Relaxed structures from a DFT study of ZrCp(NMe2)3 adsorbed on bare NiSi(010), in the setting Pnma, whose b is the shortest axis

They can include metastable forms and reference structures, such as a clean host or a free molecule. Learned potentials proposed many of the starting structures, and made any amorphous part.

A slab (C11H23N3Ni80Si80Zr), relaxed in r2SCAN+rVV10 with the first 64 atoms held:
198
Lattice="15.057 0 0 -1.2938 15.0013 0 0 0 31" pbc="T T F"
Si 0.959 0.353 5
Si 8.488 0.353 5
Si 4.033 0.986 5
Si 11.562 0.986 5
Ni 6.283 1.199 5
Ni 13.811 1.199 5
Ni 0.978 2.612 5
Ni 8.506 2.612 5
Si 4.4 4.103 5
Si 11.929 4.103 5
Si -0.054 4.736 5
Si 7.474 4.736 5
Ni 2.195 4.949 5
Ni 9.724 4.949 5
Ni 4.419 6.363 5
Ni 11.947 6.363 5
Si 0.312 7.853 5
Si 7.841 7.853 5
Si 3.386 8.487 5
Si 10.915 8.487 5
Ni 5.636 8.699 5
Ni 13.165 8.699 5
Ni 0.331 10.113 5
Ni 7.859 10.113 5
Si 3.753 11.604 5
Si 11.282 11.604 5
Si -0.701 12.237 5
Si 6.827 12.237 5
Ni 1.548 12.45 5
Ni 9.077 12.45 5
Ni 3.772 13.863 5
Ni 11.3 13.863 5
Ni 2.463 1.138 6.674
Ni 9.991 1.138 6.674
Ni 4.686 2.551 6.674
Ni 12.215 2.551 6.674
Si 6.936 2.764 6.674
Si 14.464 2.764 6.674
Si 2.482 3.398 6.674
Si 10.01 3.398 6.674
Ni 5.904 4.888 6.674
Ni 13.432 4.888 6.674
Ni 0.599 6.302 6.674
Ni 8.127 6.302 6.674
Si 2.848 6.515 6.674
Si 10.377 6.515 6.674
Si 5.922 7.148 6.674
Si 13.451 7.148 6.674
Ni 1.816 8.639 6.674
Ni 9.344 8.639 6.674
Ni 4.04 10.052 6.674
Ni 11.568 10.052 6.674
Si 6.289 10.265 6.674
Si 13.818 10.265 6.674
Si 1.835 10.898 6.674
Si 9.363 10.898 6.674
Ni 5.257 12.389 6.674
Ni 12.785 12.389 6.674
Ni -0.048 13.802 6.674
Ni 7.48 13.802 6.674
Si 2.201 14.015 6.674
Si 9.73 14.015 6.674
Si 5.275 14.649 6.674
Si 12.804 14.649 6.674
Si 8.366 0.483 8.175
Si 11.688 0.884 8.19
Si 11.805 4.213 8.191
Si 0.068 4.612 8.19
Si 0.191 7.999 8.189
Si 3.507 8.369 8.183
Si 3.604 11.73 8.184
Si 6.974 12.106 8.167
Ni 8.457 2.714 8.344
Ni 11.897 6.448 8.346
Ni 5.732 8.65 8.339
Ni 7.955 10.045 8.346
Si 1.043 0.269 8.449
Si 3.958 1.059 8.41
Ni 13.905 1.155 8.351
Ni 6.217 1.28 8.382
Ni 1.06 2.548 8.367
Si 4.482 4.052 8.412
Si 7.41 4.824 8.422
Ni 2.288 4.901 8.356
Ni 9.666 5.032 8.365
Ni 4.504 6.315 8.376
Si 7.929 7.782 8.421
Si 10.858 8.562 8.417
Ni 13.113 8.795 8.392
Ni 0.281 10.247 8.407
Si 11.385 11.55 8.413
Si -0.772 12.337 8.428
Ni 9.191 12.397 8.372
Ni 1.482 12.539 8.396
Ni 11.389 13.819 8.377
Ni 3.69 13.959 8.415
Ni 10.002 1.148 9.617
Ni 12.202 2.572 9.632
Ni 13.444 4.872 9.621
Ni 0.592 6.318 9.59
Ni 1.831 8.673 9.62
Ni 4.029 10.067 9.58
Ni 5.288 12.356 9.572
Ni 7.482 13.811 9.581
Si 14.427 2.832 9.914
Si 10.081 3.382 9.915
Si 2.8 6.605 9.896
Si 13.526 7.097 9.89
Si 6.266 10.312 9.887
Si 9.685 14.123 9.892
Si 5.39 14.595 9.873
Si 1.926 10.94 10.033
Ni 2.513 1.112 10.225
Ni 4.681 2.633 10.223
Si 6.988 2.73 10.156
Si 2.386 3.407 10.172
Si 10.417 6.421 10.168
Si 5.877 7.191 10.157
Ni 9.42 8.609 10.234
Ni 11.58 10.114 10.221
Si 13.902 10.262 10.229
Si 9.227 10.867 10.16
Si 12.715 14.708 10.181
Ni 5.983 4.895 10.25
Ni 8.123 6.371 10.253
Ni 12.867 12.396 10.251
Si 2.138 13.721 10.302
Ni -0.123 13.881 10.35
Si 4.462 0.665 11.382
Si 10.917 12.012 11.425
Ni 4.141 13.551 11.422
Ni 13.489 1.552 11.539
Ni 8.864 2.345 11.523
Ni 1.897 5.284 11.497
Ni 12.313 6.087 11.522
Si 0.556 7.534 11.52
Si 3.056 8.676 11.523
Ni 5.343 9.034 11.515
Si 4.126 11.209 11.522
Si 6.475 12.449 11.541
Ni 8.753 12.781 11.47
Si 8.745 0.016 11.552
Ni 6.632 1.006 11.55
Si 11.183 1.244 11.592
Ni 0.734 2.953 11.626
Si 12.174 3.768 11.597
Si 4.093 4.456 11.601
Ni 10.056 4.751 11.625
Si -0.413 4.978 11.581
Ni 4.216 6.664 11.569
Si 11.294 8.203 11.605
Ni 13.49 8.514 11.551
Ni 0.732 9.856 11.625
Ni 7.602 10.416 11.631
Ni 11.046 14.216 11.606
Si 0.643 0.746 11.653
Si 7.848 4.474 11.664
Si 7.547 8.188 11.672
Si -0.327 11.993 11.842
Ni 2.014 12.102 12.058
H 12.094 10.921 13.272
H 12.325 13.34 13.352
H 2.294 14.767 13.443
H 13.507 9.894 13.496
N 13.925 11.971 13.576
C 13.032 10.822 13.831
H -1.205 14.083 13.823
H 4.335 13.44 13.899
N 2.343 12.729 14.009
C 13.224 13.205 13.973
H 0.754 14.138 13.995
H 2.959 8.371 14.174
C 1.83 14.091 14.176
H 4.195 11.736 14.314
H 0.609 7.331 14.364
C 3.738 12.713 14.465
N 1.137 9.347 14.616
H 3.131 10.037 14.676
Zr 0.806 11.364 14.651
H -0.718 8.383 14.853
C 2.544 9.124 14.858
H 12.788 10.749 14.893
C 0.349 8.198 14.988
H 12.912 13.153 15.015
H 2.047 14.49 15.172
H 3.801 12.98 15.527
H 2.733 8.793 15.89
H 0.527 7.912 16.036
H -0.248 13.935 16.358
H 13.254 11.759 16.627
C 0.089 12.936 16.588
C -0.728 11.784 16.715
C 1.412 12.548 16.865
H 2.272 13.196 16.888
C 0.089 10.695 17.068
C 1.419 11.162 17.143
H -0.241 9.682 17.235
H 2.289 10.571 17.388

A slab (C11H23N3Ni80Si80Zr), relaxed in r2SCAN+rVV10 with the first 64 atoms held:
198
Lattice="15.057 0 0 -1.2938 15.0013 0 0 0 31" pbc="T T F"
Si 0.959 0.353 5
Si 8.488 0.353 5
Si 4.033 0.986 5
Si 11.562 0.986 5
Ni 6.283 1.199 5
Ni 13.811 1.199 5
Ni 0.978 2.612 5
Ni 8.506 2.612 5
Si 4.4 4.103 5
Si 11.929 4.103 5
Si -0.054 4.736 5
Si 7.474 4.736 5
Ni 2.195 4.949 5
Ni 9.724 4.949 5
Ni 4.419 6.363 5
Ni 11.947 6.363 5
Si 0.312 7.853 5
Si 7.841 7.853 5
Si 3.386 8.487 5
Si 10.915 8.487 5
Ni 5.636 8.699 5
Ni 13.165 8.699 5
Ni 0.331 10.113 5
Ni 7.859 10.113 5
Si 3.753 11.604 5
Si 11.282 11.604 5
Si -0.701 12.237 5
Si 6.827 12.237 5
Ni 1.548 12.45 5
Ni 9.077 12.45 5
Ni 3.772 13.863 5
Ni 11.3 13.863 5
Ni 2.463 1.138 6.674
Ni 9.991 1.138 6.674
Ni 4.686 2.551 6.674
Ni 12.215 2.551 6.674
Si 6.936 2.764 6.674
Si 14.464 2.764 6.674
Si 2.482 3.398 6.674
Si 10.01 3.398 6.674
Ni 5.904 4.888 6.674
Ni 13.432 4.888 6.674
Ni 0.599 6.302 6.674
Ni 8.127 6.302 6.674
Si 2.848 6.515 6.674
Si 10.377 6.515 6.674
Si 5.922 7.148 6.674
Si 13.451 7.148 6.674
Ni 1.816 8.639 6.674
Ni 9.344 8.639 6.674
Ni 4.04 10.052 6.674
Ni 11.568 10.052 6.674
Si 6.289 10.265 6.674
Si 13.818 10.265 6.674
Si 1.835 10.898 6.674
Si 9.363 10.898 6.674
Ni 5.257 12.389 6.674
Ni 12.785 12.389 6.674
Ni -0.048 13.802 6.674
Ni 7.48 13.802 6.674
Si 2.201 14.015 6.674
Si 9.73 14.015 6.674
Si 5.275 14.649 6.674
Si 12.804 14.649 6.674
Si 8.353 0.464 8.189
Si 11.718 0.877 8.189
Si 11.8 4.213 8.182
Si 0.085 4.598 8.183
Si 0.169 7.99 8.167
Si 3.527 8.376 8.175
Si 3.641 11.721 8.19
Si 6.947 12.123 8.191
Ni 11.89 6.454 8.339
Ni 5.742 8.659 8.344
Ni 13.088 8.789 8.346
Ni 9.166 12.407 8.346
Si 1.065 0.291 8.428
Si 3.942 1.063 8.449
Ni 13.949 1.161 8.407
Ni 6.212 1.276 8.367
Ni 1.073 2.554 8.397
Ni 8.45 2.701 8.356
Si 4.48 4.034 8.41
Si 7.416 4.813 8.413
Ni 2.298 4.875 8.416
Ni 9.668 5.03 8.376
Ni 4.505 6.304 8.381
Si 7.934 7.797 8.422
Si 10.836 8.569 8.421
Ni 7.947 10.063 8.365
Ni 0.269 10.223 8.373
Si 11.361 11.554 8.418
Si -0.764 12.336 8.413
Ni 1.496 12.534 8.378
Ni 11.4 13.82 8.392
Ni 3.721 13.953 8.351
Ni 10.008 1.132 9.588
Ni 12.248 2.569 9.619
Ni 13.448 4.88 9.577
Ni 0.563 6.33 9.571
Ni 1.824 8.641 9.581
Ni 4.048 10.063 9.617
Ni 5.278 12.378 9.632
Ni 7.463 13.813 9.62
Si 10.104 3.357 9.896
Si 2.785 6.625 9.874
Si 13.499 7.129 9.886
Si 6.267 10.334 9.915
Si 1.947 10.863 9.892
Si 9.673 14.086 9.889
Si 5.346 14.616 9.914
Si 14.497 2.859 10.033
Ni 4.656 2.6 10.226
Si 6.953 2.67 10.172
Ni 5.984 4.889 10.223
Si 10.423 6.473 10.157
Si 5.883 7.196 10.156
Ni 11.532 10.125 10.235
Si 13.798 10.127 10.161
Si 9.267 10.931 10.168
Ni 12.846 12.407 10.222
Si 2.269 13.932 10.181
Si 12.794 14.733 10.23
Ni 2.548 1.07 10.349
Si 2.189 3.308 10.306
Ni 8.126 6.381 10.25
Ni 9.414 8.64 10.253
Ni -0.048 13.886 10.251
Si 4.041 4.503 11.382
Ni 1.851 5.291 11.422
Si -0.262 11.91 11.424
Si 11.222 1.201 11.518
Ni 8.866 2.344 11.496
Si 12.147 3.791 11.521
Si 14.576 5.077 11.519
Ni 12.305 6.099 11.514
Si 0.555 7.521 11.541
Ni 5.339 9.032 11.523
Ni 0.689 9.819 11.469
Ni 8.77 12.79 11.522
Ni 4.152 13.572 11.539
Si 8.76 0.015 11.58
Ni 6.645 0.984 11.626
Ni 13.519 1.577 11.626
Si 7.852 4.461 11.601
Ni 10.042 4.773 11.568
Ni 4.196 6.694 11.552
Ni 13.489 8.468 11.63
Si 3.029 8.714 11.552
Ni 7.633 10.427 11.625
Si 4.044 11.248 11.593
Si 10.967 11.957 11.606
Ni 1.922 12.227 11.607
Si 6.473 12.453 11.597
Ni 11.087 14.172 11.551
Si 4.453 0.705 11.652
Si 7.547 8.204 11.663
Si 11.273 8.223 11.672
Si 0.684 0.708 11.842
Ni 0.584 3.051 12.061
H 13.628 12.983 13.272
H 0.961 13.449 13.344
H 3.2 3.609 13.478
H 12.471 14.292 13.495
N -0.559 14.905 13.575
H 2.844 0.038 13.82
C 13.44 13.908 13.831
H 1.677 5.488 13.91
H 2.729 2.002 13.994
N 1.163 3.437 14.016
C 0.739 14.327 13.968
C 2.57 3.063 14.193
H 11.823 3.647 14.164
H -0.008 5.184 14.313
H 11.004 1.215 14.36
C 1.008 4.824 14.472
Zr -0.054 1.776 14.648
N 12.964 1.923 14.608
H 13.463 3.973 14.676
H 10.88 14.987 14.835
C 12.609 3.303 14.852
H 13.391 13.659 14.893
C 11.893 1.03 14.979
H 0.719 14.008 15.009
H 2.931 3.303 15.199
H 1.26 4.913 15.535
H 12.256 3.458 15.882
H 11.596 1.175 16.029
H 2.608 1.008 16.365
C 1.576 1.224 16.591
H -0.666 14.21 16.612
C 0.527 0.279 16.706
C 1.034 2.492 16.873
H 1.577 3.422 16.906
C 14.404 0.96 17.055
C 14.712 2.335 17.144
H 13.436 0.512 17.212
H 14.023 3.129 17.39

A slab (C11H23N3Ni80Si80Zr), relaxed in r2SCAN+rVV10 with the first 64 atoms held:
198
Lattice="15.057 0 0 -1.2938 15.0013 0 0 0 31" pbc="T T F"
Si 0.959 0.353 5
Si 8.488 0.353 5
Si 4.033 0.986 5
Si 11.562 0.986 5
Ni 6.283 1.199 5
Ni 13.811 1.199 5
Ni 0.978 2.612 5
Ni 8.506 2.612 5
Si 4.4 4.103 5
Si 11.929 4.103 5
Si -0.054 4.736 5
Si 7.474 4.736 5
Ni 2.195 4.949 5
Ni 9.724 4.949 5
Ni 4.419 6.363 5
Ni 11.947 6.363 5
Si 0.312 7.853 5
Si 7.841 7.853 5
Si 3.386 8.487 5
Si 10.915 8.487 5
Ni 5.636 8.699 5
Ni 13.165 8.699 5
Ni 0.331 10.113 5
Ni 7.859 10.113 5
Si 3.753 11.604 5
Si 11.282 11.604 5
Si -0.701 12.237 5
Si 6.827 12.237 5
Ni 1.548 12.45 5
Ni 9.077 12.45 5
Ni 3.772 13.863 5
Ni 11.3 13.863 5
Ni 2.463 1.138 6.674
Ni 9.991 1.138 6.674
Ni 4.686 2.551 6.674
Ni 12.215 2.551 6.674
Si 6.936 2.764 6.674
Si 14.464 2.764 6.674
Si 2.482 3.398 6.674
Si 10.01 3.398 6.674
Ni 5.904 4.888 6.674
Ni 13.432 4.888 6.674
Ni 0.599 6.302 6.674
Ni 8.127 6.302 6.674
Si 2.848 6.515 6.674
Si 10.377 6.515 6.674
Si 5.922 7.148 6.674
Si 13.451 7.148 6.674
Ni 1.816 8.639 6.674
Ni 9.344 8.639 6.674
Ni 4.04 10.052 6.674
Ni 11.568 10.052 6.674
Si 6.289 10.265 6.674
Si 13.818 10.265 6.674
Si 1.835 10.898 6.674
Si 9.363 10.898 6.674
Ni 5.257 12.389 6.674
Ni 12.785 12.389 6.674
Ni -0.048 13.802 6.674
Ni 7.48 13.802 6.674
Si 2.201 14.015 6.674
Si 9.73 14.015 6.674
Si 5.275 14.649 6.674
Si 12.804 14.649 6.674
Si 0.829 0.475 8.186
Si 4.17 0.868 8.182
Si 4.282 4.218 8.189
Si 7.62 4.621 8.189
Si 7.702 7.98 8.173
Si 11.064 8.362 8.177
Si 11.145 11.732 8.172
Si -0.57 12.123 8.183
Ni 7.806 10.215 8.339
Ni 1.648 12.409 8.347
Ni 11.243 13.962 8.347
Si 8.578 0.284 8.425
Si 11.49 1.062 8.418
Ni 6.387 1.151 8.35
Ni 13.745 1.283 8.366
Ni 8.595 2.551 8.351
Ni 0.919 2.712 8.383
Si 12.016 4.043 8.395
Si -0.106 4.819 8.399
Ni 9.848 4.904 8.409
Ni 2.137 5.038 8.389
Ni 12.043 6.307 8.396
Ni 4.358 6.459 8.367
Si 3.301 8.572 8.436
Ni 13.275 8.623 8.421
Ni 5.565 8.787 8.385
Ni 0.415 10.048 8.378
Si 3.843 11.552 8.416
Si 6.758 12.328 8.426
Ni 9.011 12.543 8.365
Ni 3.868 13.812 8.371
Si 0.407 7.769 8.453
Ni 2.486 1.116 9.598
Ni 4.69 2.556 9.614
Ni 5.93 4.872 9.605
Ni 8.147 6.338 9.588
Ni 9.362 8.647 9.564
Ni 11.546 10.081 9.597
Ni 12.787 12.39 9.597
Ni -0.055 13.819 9.609
Si 6.909 2.828 9.905
Si 2.579 3.348 9.884
Si 6.025 7.103 9.893
Si 13.761 10.362 9.878
Si 9.428 10.886 9.898
Si 2.171 14.087 9.903
Si 12.877 14.617 9.893
Si 10.399 6.657 10.002
Ni 12.198 2.617 10.207
Si 14.496 2.696 10.192
Si 9.857 3.352 10.184
Ni 13.527 4.858 10.207
Si 2.838 6.444 10.169
Ni 4.042 10.145 10.239
Si 6.347 10.226 10.159
Si 1.774 10.927 10.159
Si 9.77 13.924 10.174
Si 5.209 14.692 10.174
Ni 10.064 1.104 10.251
Si 13.294 7.127 10.274
Ni 1.856 8.631 10.28
Ni 5.342 12.398 10.258
Ni 7.47 13.881 10.262
Ni 0.543 6.362 10.355
Si 11.57 4.604 11.332
Ni 9.381 5.265 11.441
Ni 5.98 1.538 11.53
Ni 1.342 2.336 11.464
Ni 4.75 6.08 11.467
Si 8.086 7.521 11.543
Si 3.809 8.228 11.52
Si 10.559 8.804 11.474
Ni 12.871 9.036 11.477
Ni 8.242 9.835 11.517
Ni 1.245 12.773 11.497
Ni 11.671 13.592 11.519
Si 1.213 0.022 11.569
Si 11.936 0.703 11.623
Ni 14.142 0.988 11.599
Si 3.675 1.202 11.572
Si 4.613 3.76 11.57
Ni 2.487 4.736 11.572
Si 7.079 4.943 11.585
Ni 5.987 8.518 11.569
Ni 0.086 10.45 11.553
Si 11.549 11.279 11.585
Si 3.458 11.963 11.633
Ni 9.421 12.243 11.62
Si -1.064 12.488 11.552
Ni 3.551 14.181 11.6
Si 8.179 0.696 11.678
Ni 8.231 2.926 11.658
Si 0.247 4.469 11.743
Si 0 8.195 11.703
Si 7.212 11.97 11.664
Ni 11.717 6.746 12.002
H 12.739 3.537 13.171
H 1.849 6.62 13.295
H 14.023 2.365 13.45
N 14.653 4.39 13.588
N 0.237 7.963 13.599
H 2.326 8.292 13.605
H 0.702 10.048 13.6
C 13.625 3.34 13.774
H 1.143 2.972 13.903
H 9.754 5.638 13.861
C 1.615 7.507 13.89
N 11.568 6.718 14.034
H 10.054 8.193 14.127
H 14.092 9.659 14.08
Zr 13.702 6.432 14.215
C 0.071 9.33 14.162
H 11.132 4.655 14.329
H 11.688 8.82 14.296
C 0.773 3.896 14.364
H 1.586 4.622 14.351
C 10.67 5.635 14.465
C 11.037 7.984 14.561
H 13.343 3.255 14.826
H 1.76 7.287 14.947
H 0.396 9.371 15.2
H 0.476 3.677 15.389
H 10.377 5.749 15.515
H 10.922 7.937 15.651
C 13.752 5.311 16.527
H 0.93 5.389 16.485
C -0.015 5.902 16.481
C -0.181 7.288 16.486
C 13.495 7.581 16.509
H 0.618 8.008 16.505
H 13.053 8.566 16.532
H 13.533 4.258 16.605
C 12.804 6.352 16.584
H 11.743 6.229 16.697

A slab (C11H23N3Ni80Si80Zr), relaxed in r2SCAN+rVV10 with the first 64 atoms held:
198
Lattice="15.057 0 0 -1.2938 15.0013 0 0 0 31" pbc="T T F"
Si 0.959 0.353 5
Si 8.488 0.353 5
Si 4.033 0.986 5
Si 11.562 0.986 5
Ni 6.283 1.199 5
Ni 13.811 1.199 5
Ni 0.978 2.612 5
Ni 8.506 2.612 5
Si 4.4 4.103 5
Si 11.929 4.103 5
Si -0.054 4.736 5
Si 7.474 4.736 5
Ni 2.195 4.949 5
Ni 9.724 4.949 5
Ni 4.419 6.363 5
Ni 11.947 6.363 5
Si 0.312 7.853 5
Si 7.841 7.853 5
Si 3.386 8.487 5
Si 10.915 8.487 5
Ni 5.636 8.699 5
Ni 13.165 8.699 5
Ni 0.331 10.113 5
Ni 7.859 10.113 5
Si 3.753 11.604 5
Si 11.282 11.604 5
Si -0.701 12.237 5
Si 6.827 12.237 5
Ni 1.548 12.45 5
Ni 9.077 12.45 5
Ni 3.772 13.863 5
Ni 11.3 13.863 5
Ni 2.463 1.138 6.674
Ni 9.991 1.138 6.674
Ni 4.686 2.551 6.674
Ni 12.215 2.551 6.674
Si 6.936 2.764 6.674
Si 14.464 2.764 6.674
Si 2.482 3.398 6.674
Si 10.01 3.398 6.674
Ni 5.904 4.888 6.674
Ni 13.432 4.888 6.674
Ni 0.599 6.302 6.674
Ni 8.127 6.302 6.674
Si 2.848 6.515 6.674
Si 10.377 6.515 6.674
Si 5.922 7.148 6.674
Si 13.451 7.148 6.674
Ni 1.816 8.639 6.674
Ni 9.344 8.639 6.674
Ni 4.04 10.052 6.674
Ni 11.568 10.052 6.674
Si 6.289 10.265 6.674
Si 13.818 10.265 6.674
Si 1.835 10.898 6.674
Si 9.363 10.898 6.674
Ni 5.257 12.389 6.674
Ni 12.785 12.389 6.674
Ni -0.048 13.802 6.674
Ni 7.48 13.802 6.674
Si 2.201 14.015 6.674
Si 9.73 14.015 6.674
Si 5.275 14.649 6.674
Si 12.804 14.649 6.674
Si 8.366 0.465 8.193
Si 11.684 0.867 8.193
Si 11.798 4.227 8.191
Si 0.078 4.62 8.182
Si 0.187 7.972 8.187
Si 3.518 8.368 8.183
Si 3.632 11.726 8.186
Si 6.954 12.131 8.194
Ni 13.905 1.154 8.349
Ni 2.297 4.903 8.349
Ni 3.721 13.961 8.349
Si 1.046 0.301 8.416
Si 3.969 1.074 8.425
Ni 6.225 1.281 8.367
Ni 1.069 2.562 8.37
Ni 8.454 2.7 8.35
Si 4.491 4.038 8.424
Si 7.409 4.814 8.422
Ni 9.664 5.036 8.383
Ni 4.505 6.304 8.353
Ni 11.88 6.47 8.393
Si 7.933 7.8 8.417
Si 10.841 8.584 8.438
Ni 5.736 8.652 8.363
Ni 13.099 8.785 8.383
Ni 7.947 10.066 8.38
Ni 0.271 10.21 8.37
Si -0.769 12.321 8.421
Ni 9.175 12.401 8.358
Ni 1.489 12.535 8.375
Ni 11.385 13.802 8.372
Si 11.375 11.521 8.456
Ni 10.004 1.126 9.627
Ni 12.208 2.562 9.613
Ni 13.449 4.879 9.601
Ni 0.599 6.311 9.609
Ni 1.838 8.625 9.607
Ni 4.032 10.065 9.607
Ni 5.269 12.394 9.624
Ni 7.471 13.822 9.631
Si 14.427 2.837 9.9
Si 10.083 3.355 9.899
Si 2.821 6.583 9.904
Si 13.541 7.118 9.9
Si 6.241 10.357 9.901
Si 1.928 10.863 9.895
Si 9.693 14.088 9.911
Si 5.348 14.628 9.913
Si 6.973 2.682 10.168
Si 2.419 3.439 10.165
Ni 5.973 4.87 10.245
Ni 8.116 6.369 10.234
Si 10.417 6.515 10.209
Si 5.791 7.141 10.159
Si 13.816 10.168 10.185
Si 9.295 10.937 10.176
Ni 12.852 12.391 10.246
Ni -0.049 13.893 10.237
Si 2.249 13.964 10.162
Si 12.725 14.686 10.166
Ni 2.543 1.145 10.253
Ni 4.677 2.627 10.259
Ni 9.412 8.645 10.271
Ni 11.534 10.11 10.354
Ni 13.516 1.538 11.517
Ni 8.866 2.343 11.524
Si 12.168 3.788 11.549
Si -0.402 4.942 11.545
Ni 1.896 5.288 11.52
Ni 12.312 6.112 11.491
Si 7.478 8.238 11.497
Ni 5.31 9.033 11.497
Ni 0.674 9.837 11.467
Si -0.291 11.979 11.538
Ni 8.771 12.79 11.524
Ni 4.129 13.598 11.525
Si 8.729 0.021 11.592
Si 0.659 0.713 11.625
Ni 6.614 1.005 11.617
Si 11.208 1.22 11.584
Ni 0.763 2.927 11.591
Si 7.851 4.459 11.617
Ni 10.047 4.769 11.565
Ni 4.168 6.678 11.635
Si 0.564 7.512 11.559
Ni 13.494 8.471 11.634
Si 3.011 8.7 11.584
Ni 7.625 10.445 11.599
Si 4.01 11.27 11.57
Si 10.977 11.995 11.63
Ni 1.897 12.259 11.584
Si 6.466 12.473 11.588
Ni 11.075 14.201 11.61
Si 4.409 0.722 11.65
Si 4.096 4.453 11.66
Si 11.262 8.237 11.852
H 13.021 10.836 13.366
H 8.804 7.194 13.465
H 8.903 9.538 13.463
N 10.624 8.291 13.614
H 10.251 6.197 13.65
H 10.426 10.405 13.7
C 9.775 7.128 13.972
C 9.874 9.509 13.983
H 13.249 5.135 14.064
H 0.152 9.479 14.1
H 0.464 5.979 14.382
C 13.277 10.54 14.374
C -0.623 9.831 14.767
C 13 5.632 15.009
H 11.92 5.859 14.962
H 9.609 7.106 15.052
H 9.672 9.516 15.057
N 13.787 6.836 15.202
Zr 12.44 8.327 15.223
C 0.143 6.544 15.267
H 0.728 7.46 15.308
C 12.515 10.814 15.539
H 11.587 11.367 15.568
H 13.131 4.918 15.833
H 0.376 5.934 16.15
C -0.683 9.643 16.166
C 13.195 10.261 16.645
H 0.041 9.119 16.771
N 11.257 7.928 16.876
H 10.388 9.852 17.014
H 12.023 6.001 17.283
C 10.398 8.895 17.534
H 9.361 8.532 17.584
C 11.322 6.726 17.689
H 12.869 10.29 17.673
H 10.337 6.244 17.764
H 10.724 9.08 18.569
H 11.643 6.964 18.713
